Relaxed structures: P4/mmm K2PdCl4(100) on F-43m GaAs(111)A

4 cells of K2PdCl4(100) on 8 of GaAs(111)A, with [001] along [10-1]; the film is strained by −0.4% and −1.2% in the plane and +0.5% along its normal. The learned potential PET-MAD placed the film on the substrate, for up to three pairs of terminations. DFT then relaxed up to 6 Å on each side of the interface, with the rest of the substrate held and the rest of the film rigid, and the same atoms of each slab alone.

The interface (56 As, 48 Cl, 56 Ga, 24 K and 12 Pd atoms), relaxed in r2SCAN+rVV10:
196
Lattice="7.9899 0 0 0 13.8389 0 0 0 57.6" pbc="T T F"
Ga 0 0.002 7.268
Ga 3.995 6.921 7.268
As 4 2.304 8.135
As 0.005 9.223 8.135
As 5.91 5.815 8.55
As 1.915 12.734 8.55
As 0.001 2.204 8.559
As 2.091 5.816 8.556
As 3.996 9.124 8.559
As 6.086 12.736 8.556
Ga 3.998 0.146 9.217
Ga 2.131 3.383 9.211
Ga 5.864 3.388 9.216
Ga 0.003 7.066 9.217
Ga 1.869 10.307 9.216
Ga 6.126 10.302 9.211
Ga 0.01 0 9.778
Ga 4.005 6.919 9.778
As 1.994 3.462 11.74
As 5.997 3.462 11.744
As 0.002 6.913 11.744
As 2.002 10.381 11.744
As 5.989 10.381 11.74
As 3.997 13.833 11.744
As 0.001 0.001 12.079
As 3.996 6.92 12.079
Ga 1.998 1.153 12.633
Ga 5.992 1.153 12.633
Ga 0 4.613 12.633
Ga 3.995 4.613 12.633
Ga 1.998 8.073 12.633
Ga 5.992 8.073 12.633
Ga 0 11.532 12.633
Ga 3.995 11.532 12.633
As 1.998 1.153 15.079
As 5.992 1.153 15.079
As 0 4.613 15.079
As 3.995 4.613 15.079
As 1.998 8.073 15.079
As 5.992 8.073 15.079
As 0 11.532 15.079
As 3.995 11.532 15.079
Ga 0 2.307 15.895
Ga 3.995 2.307 15.895
Ga 1.998 5.766 15.895
Ga 5.992 5.766 15.895
Ga 0 9.226 15.895
Ga 3.995 9.226 15.895
Ga 1.998 12.686 15.895
Ga 5.992 12.686 15.895
As 0 2.307 18.341
As 3.995 2.307 18.341
As 1.998 5.766 18.341
As 5.992 5.766 18.341
As 0 9.226 18.341
As 3.995 9.226 18.341
As 1.998 12.686 18.341
As 5.992 12.686 18.341
Ga 0 0 19.157
Ga 3.995 0 19.157
Ga 1.998 3.46 19.157
Ga 5.992 3.46 19.157
Ga 0 6.919 19.157
Ga 3.995 6.919 19.157
Ga 1.998 10.379 19.157
Ga 5.992 10.379 19.157
As 0 0 21.603
As 3.995 0 21.603
As 1.998 3.46 21.603
As 5.992 3.46 21.603
As 0 6.919 21.603
As 3.995 6.919 21.603
As 1.998 10.379 21.603
As 5.992 10.379 21.603
Ga 1.998 1.153 22.418
Ga 5.992 1.153 22.418
Ga 0 4.613 22.418
Ga 3.995 4.613 22.418
Ga 1.998 8.073 22.418
Ga 5.992 8.073 22.418
Ga 0 11.532 22.418
Ga 3.995 11.532 22.418
As 3.995 4.637 24.839
As 0 11.541 24.849
As 1.993 1.159 24.861
As 5.998 1.16 24.861
As 0.001 4.584 24.855
As 2.01 8.082 24.861
As 5.981 8.083 24.86
As 3.995 11.52 24.868
Ga 3.995 2.338 25.646
Ga 1.984 5.77 25.662
Ga 6.007 5.769 25.657
Ga 0.001 9.228 25.654
Ga 1.994 12.687 25.699
Ga 5.995 12.687 25.697
Ga 0.001 2.284 25.765
Ga 3.995 9.221 25.773
As 2.204 5.926 28.099
As 5.787 5.925 28.092
Ga 3.994 13.78 28.09
As 3.996 2.392 28.159
As 0.001 9.255 28.162
As 1.74 12.885 28.158
As 6.25 12.886 28.154
As 0.001 2.001 28.259
As 3.996 9.011 28.284
Ga 2.108 10.51 28.337
Ga 5.884 10.509 28.33
Ga 1.795 3.573 28.361
Ga 6.198 3.573 28.358
Ga 0 6.791 28.353
K 4.009 5.431 30.596
K 4.013 12.08 30.702
Cl 1.841 3.609 31.496
Cl 6.176 3.601 31.491
Cl 1.774 6.962 31.642
Cl 6.26 6.954 31.632
Cl 1.789 10.473 31.595
Cl 6.231 10.467 31.604
Cl 1.851 13.819 31.644
Cl 6.184 13.809 31.649
K 4.016 1.763 33.118
Pd 1.871 5.238 33.187
Pd 6.159 5.232 33.181
K 4.016 8.672 33.171
Pd 1.879 12.14 33.237
Pd 6.151 12.134 33.244
K 0.02 1.779 33.281
K 0.02 8.697 33.42
Cl 2.033 3.572 34.796
Cl 5.997 3.57 34.794
Cl 2.025 6.811 34.879
Cl 6.011 6.807 34.872
Cl 2.035 10.497 34.871
Cl 5.995 10.493 34.88
Cl 2.023 13.757 34.883
Cl 6.013 13.755 34.887
K 0.022 5.177 36.725
K 4.017 5.177 36.725
K 0.022 12.097 36.725
K 4.017 12.097 36.725
Cl 2.019 3.549 38.6
Cl 6.014 3.549 38.6
Cl 2.019 6.806 38.6
Cl 6.014 6.806 38.6
Cl 2.019 10.469 38.6
Cl 6.014 10.469 38.6
Cl 2.019 13.726 38.6
Cl 6.014 13.726 38.6
K 0.022 1.718 40.243
K 4.017 1.718 40.243
Pd 2.019 5.178 40.243
Pd 6.014 5.178 40.243
K 0.022 8.637 40.243
K 4.017 8.637 40.243
Pd 2.019 12.097 40.243
Pd 6.014 12.097 40.243
Cl 2.019 3.549 41.887
Cl 6.014 3.549 41.887
Cl 2.019 6.806 41.887
Cl 6.014 6.806 41.887
Cl 2.019 10.468 41.887
Cl 6.014 10.468 41.887
Cl 2.019 13.726 41.887
Cl 6.014 13.726 41.887
K 0.022 5.177 43.762
K 4.017 5.177 43.762
K 0.022 12.097 43.762
K 4.017 12.097 43.762
Cl 2.033 3.545 45.616
Cl 5.999 3.549 45.617
Cl 2.034 6.806 45.62
Cl 6.001 6.808 45.618
Cl 2.033 10.465 45.616
Cl 5.999 10.468 45.617
Cl 2.034 13.725 45.62
Cl 6.001 13.727 45.618
K 0.018 1.719 47.204
K 0.018 8.639 47.204
K 4.018 1.718 47.279
Pd 2.032 5.175 47.269
Pd 6.002 5.177 47.27
K 4.018 8.637 47.279
Pd 2.032 12.094 47.269
Pd 6.002 12.096 47.27
Cl 2.009 3.525 48.905
Cl 6.01 3.532 48.907
Cl 2.017 6.824 48.903
Cl 6.02 6.828 48.9
Cl 2.009 10.444 48.905
Cl 6.01 10.452 48.907
Cl 2.017 13.743 48.903
Cl 6.02 13.747 48.9
K 0.021 5.177 50.409
K 0.021 12.097 50.409

The strained slab of P4/mmm K2PdCl4(100) alone (48 Cl, 24 K and 12 Pd atoms), relaxed in r2SCAN+rVV10:
84
Lattice="7.9899 0 0 0 13.8389 0 0 0 33.6" pbc="T T F"
K 4.016 5.119 6.636
K 4.019 12.039 6.641
Cl 2.022 3.47 8.134
Cl 6.009 3.463 8.133
Cl 2.03 6.773 8.141
Cl 6.02 6.767 8.135
Cl 2.02 10.386 8.134
Cl 6.009 10.381 8.136
Cl 2.029 13.692 8.139
Cl 6.024 13.683 8.139
K 0.024 1.66 9.76
K 4.023 1.658 9.838
Pd 2.012 5.118 9.769
Pd 6.034 5.114 9.766
K 0.022 8.579 9.76
K 4.015 8.579 9.844
Pd 2.013 12.039 9.769
Pd 6.035 12.032 9.771
Cl 2.009 3.487 11.421
Cl 6.031 3.485 11.42
Cl 2.006 6.745 11.423
Cl 6.031 6.741 11.42
Cl 2.007 10.41 11.423
Cl 6.031 10.405 11.426
Cl 2.009 13.666 11.423
Cl 6.034 13.659 11.423
K 0.024 5.115 13.28
K 4.019 5.115 13.28
K 0.024 12.034 13.28
K 4.019 12.034 13.28
Cl 2.021 3.486 15.155
Cl 6.016 3.486 15.155
Cl 2.021 6.743 15.155
Cl 6.016 6.743 15.155
Cl 2.021 10.406 15.155
Cl 6.016 10.406 15.155
Cl 2.021 13.663 15.155
Cl 6.016 13.663 15.155
K 0.024 1.655 16.798
K 4.019 1.655 16.798
Pd 2.021 5.115 16.798
Pd 6.016 5.115 16.798
K 0.024 8.574 16.798
K 4.019 8.574 16.798
Pd 2.021 12.034 16.798
Pd 6.016 12.034 16.798
Cl 2.022 3.486 18.441
Cl 6.017 3.486 18.441
Cl 2.021 6.743 18.441
Cl 6.016 6.743 18.441
Cl 2.022 10.405 18.441
Cl 6.017 10.405 18.441
Cl 2.021 13.663 18.441
Cl 6.016 13.663 18.441
K 0.024 5.115 20.316
K 4.019 5.115 20.316
K 0.024 12.034 20.316
K 4.019 12.034 20.316
Cl 2.035 3.483 22.171
Cl 6.002 3.486 22.172
Cl 2.036 6.743 22.174
Cl 6.003 6.745 22.173
Cl 2.035 10.402 22.171
Cl 6.002 10.405 22.172
Cl 2.036 13.662 22.174
Cl 6.003 13.664 22.173
K 0.02 1.656 23.759
K 4.02 1.655 23.833
Pd 2.034 5.112 23.824
Pd 6.004 5.114 23.824
K 0.02 8.576 23.759
K 4.02 8.574 23.833
Pd 2.034 12.031 23.824
Pd 6.004 12.034 23.824
Cl 2.011 3.462 25.459
Cl 6.012 3.469 25.461
Cl 2.019 6.761 25.458
Cl 6.023 6.765 25.454
Cl 2.011 10.381 25.459
Cl 6.012 10.389 25.461
Cl 2.019 13.681 25.458
Cl 6.023 13.684 25.454
K 0.023 5.115 26.964
K 0.023 12.034 26.964

The interface (56 As, 48 Cl, 56 Ga, 24 K and 12 Pd atoms), relaxed in r2SCAN+rVV10:
196
Lattice="7.9899 0 0 0 13.8389 0 0 0 57.6" pbc="T T F"
As 4.051 2.331 7.055
As 7.944 2.33 7.057
As 5.997 5.704 7.052
As 3.949 9.249 7.057
As 0.056 9.25 7.055
As 2.002 12.624 7.052
Ga 5.997 3.459 8.132
Ga 2.002 10.379 8.132
Ga 0.418 0.232 8.153
Ga 3.59 0.231 8.15
Ga 2.004 2.982 8.15
Ga 4.413 7.151 8.153
Ga 7.585 7.151 8.15
Ga 5.999 9.901 8.15
As 2 3.481 10.56
As 5.994 3.458 10.585
As 0.018 6.909 10.563
As 3.98 6.908 10.563
As 1.999 10.378 10.585
As 5.995 10.4 10.56
As 4.013 13.829 10.563
As 7.974 13.827 10.563
Ga 1.998 1.155 11.387
Ga 5.993 1.17 11.384
Ga 4.011 4.605 11.384
Ga 7.975 4.605 11.384
Ga 1.998 8.089 11.384
Ga 5.993 8.075 11.387
Ga 0.016 11.524 11.384
Ga 3.98 11.525 11.384
As 1.998 1.153 13.841
As 5.992 1.153 13.841
As 0 4.613 13.841
As 3.995 4.613 13.841
As 1.998 8.073 13.841
As 5.992 8.073 13.841
As 0 11.532 13.841
As 3.995 11.532 13.841
Ga 0 2.307 14.657
Ga 3.995 2.307 14.657
Ga 1.998 5.766 14.657
Ga 5.992 5.766 14.657
Ga 0 9.226 14.657
Ga 3.995 9.226 14.657
Ga 1.998 12.686 14.657
Ga 5.992 12.686 14.657
As 0 2.307 17.103
As 3.995 2.307 17.103
As 1.998 5.766 17.103
As 5.992 5.766 17.103
As 0 9.226 17.103
As 3.995 9.226 17.103
As 1.998 12.686 17.103
As 5.992 12.686 17.103
Ga 0 0 17.919
Ga 3.995 0 17.919
Ga 1.998 3.46 17.919
Ga 5.992 3.46 17.919
Ga 0 6.919 17.919
Ga 3.995 6.919 17.919
Ga 1.998 10.379 17.919
Ga 5.992 10.379 17.919
As 0 0 20.365
As 3.995 0 20.365
As 1.998 3.46 20.365
As 5.992 3.46 20.365
As 0 6.919 20.365
As 3.995 6.919 20.365
As 1.998 10.379 20.365
As 5.992 10.379 20.365
Ga 1.998 1.153 21.181
Ga 5.992 1.153 21.181
Ga 0 4.613 21.181
Ga 3.995 4.613 21.181
Ga 1.998 8.073 21.181
Ga 5.992 8.073 21.181
Ga 0 11.532 21.181
Ga 3.995 11.532 21.181
As 1.998 1.153 23.627
As 5.992 1.153 23.627
As 0 4.613 23.627
As 3.995 4.613 23.627
As 1.998 8.073 23.627
As 5.992 8.073 23.627
As 0 11.532 23.627
As 3.995 11.532 23.627
Ga 0 2.306 24.075
Ga 3.995 9.227 24.115
Ga 0 9.258 24.549
Ga 3.995 2.335 24.561
Ga 2.022 5.75 24.558
Ga 5.968 5.75 24.559
Ga 1.975 12.67 24.554
Ga 6.015 12.669 24.553
As 0.002 2.375 26.357
As 3.998 9.2 26.405
As 3.998 2.398 27.13
As 2.078 5.716 27.142
As 5.917 5.715 27.143
As 0.003 9.337 27.119
As 1.927 12.635 27.12
As 6.068 12.636 27.12
Ga 0.002 6.944 27.218
Ga 3.997 0.004 27.341
Ga 0.002 0.41 27.728
Ga 1.684 3.246 27.885
Ga 6.313 3.246 27.888
Ga 3.998 7.272 27.914
Ga 2.344 10.169 27.891
Ga 5.652 10.171 27.89
As 0.005 2.226 29.594
As 4 9.186 29.643
K 0.023 5.586 30.452
K 0.024 12.442 30.458
Cl 2.102 0.328 31.765
Cl 5.933 0.325 31.765
Cl 2.149 4.01 31.787
Cl 5.884 4.013 31.788
Cl 2.078 7.292 31.784
Cl 5.958 7.294 31.782
Cl 2.105 10.885 31.835
Cl 5.932 10.883 31.832
K 0.023 2.183 33.351
Pd 2.087 5.645 33.421
Pd 5.95 5.648 33.42
Pd 2.072 12.555 33.434
Pd 5.965 12.552 33.432
K 4.019 2.155 33.458
K 0.025 9.093 33.464
K 4.019 9.08 33.492
Cl 2.014 0.364 35.061
Cl 6.025 0.362 35.059
Cl 2.031 4.012 35.061
Cl 6.008 4.014 35.06
Cl 2.015 7.267 35.076
Cl 6.025 7.269 35.076
Cl 2.021 10.941 35.097
Cl 6.019 10.939 35.096
K 0.025 5.649 36.937
K 4.02 5.649 36.937
K 0.025 12.568 36.937
K 4.02 12.568 36.937
Cl 2.022 0.358 38.812
Cl 6.017 0.358 38.812
Cl 2.022 4.021 38.812
Cl 6.017 4.021 38.812
Cl 2.022 7.278 38.812
Cl 6.017 7.278 38.812
Cl 2.022 10.94 38.812
Cl 6.017 10.94 38.812
K 0.025 2.189 40.456
K 4.02 2.189 40.456
Pd 2.022 5.649 40.456
Pd 6.017 5.649 40.456
K 0.025 9.109 40.456
K 4.02 9.109 40.456
Pd 2.022 12.569 40.456
Pd 6.017 12.569 40.456
Cl 2.022 0.358 42.099
Cl 6.017 0.358 42.099
Cl 2.023 4.02 42.099
Cl 6.017 4.02 42.099
Cl 2.022 7.278 42.099
Cl 6.017 7.278 42.099
Cl 2.023 10.94 42.099
Cl 6.017 10.94 42.099
K 0.025 5.649 43.974
K 4.02 5.649 43.974
K 0.025 12.568 43.974
K 4.02 12.568 43.974
Cl 2.009 0.36 45.831
Cl 6.032 0.358 45.832
Cl 2.007 4.02 45.83
Cl 6.031 4.017 45.829
Cl 2.009 7.279 45.831
Cl 6.032 7.277 45.832
Cl 2.007 10.94 45.83
Cl 6.031 10.937 45.829
K 4.016 2.191 47.417
K 4.016 9.11 47.417
K 0.026 2.189 47.491
Pd 2.01 5.649 47.482
Pd 6.03 5.646 47.482
K 0.026 9.109 47.491
Pd 2.01 12.568 47.482
Pd 6.03 12.566 47.482
Cl 2.029 0.38 49.112
Cl 6.015 0.376 49.116
Cl 2.018 4.004 49.119
Cl 6.007 3.997 49.117
Cl 2.029 7.299 49.112
Cl 6.015 7.295 49.116
Cl 2.018 10.923 49.119
Cl 6.007 10.916 49.117
K 4.019 5.649 50.622
K 4.019 12.568 50.622
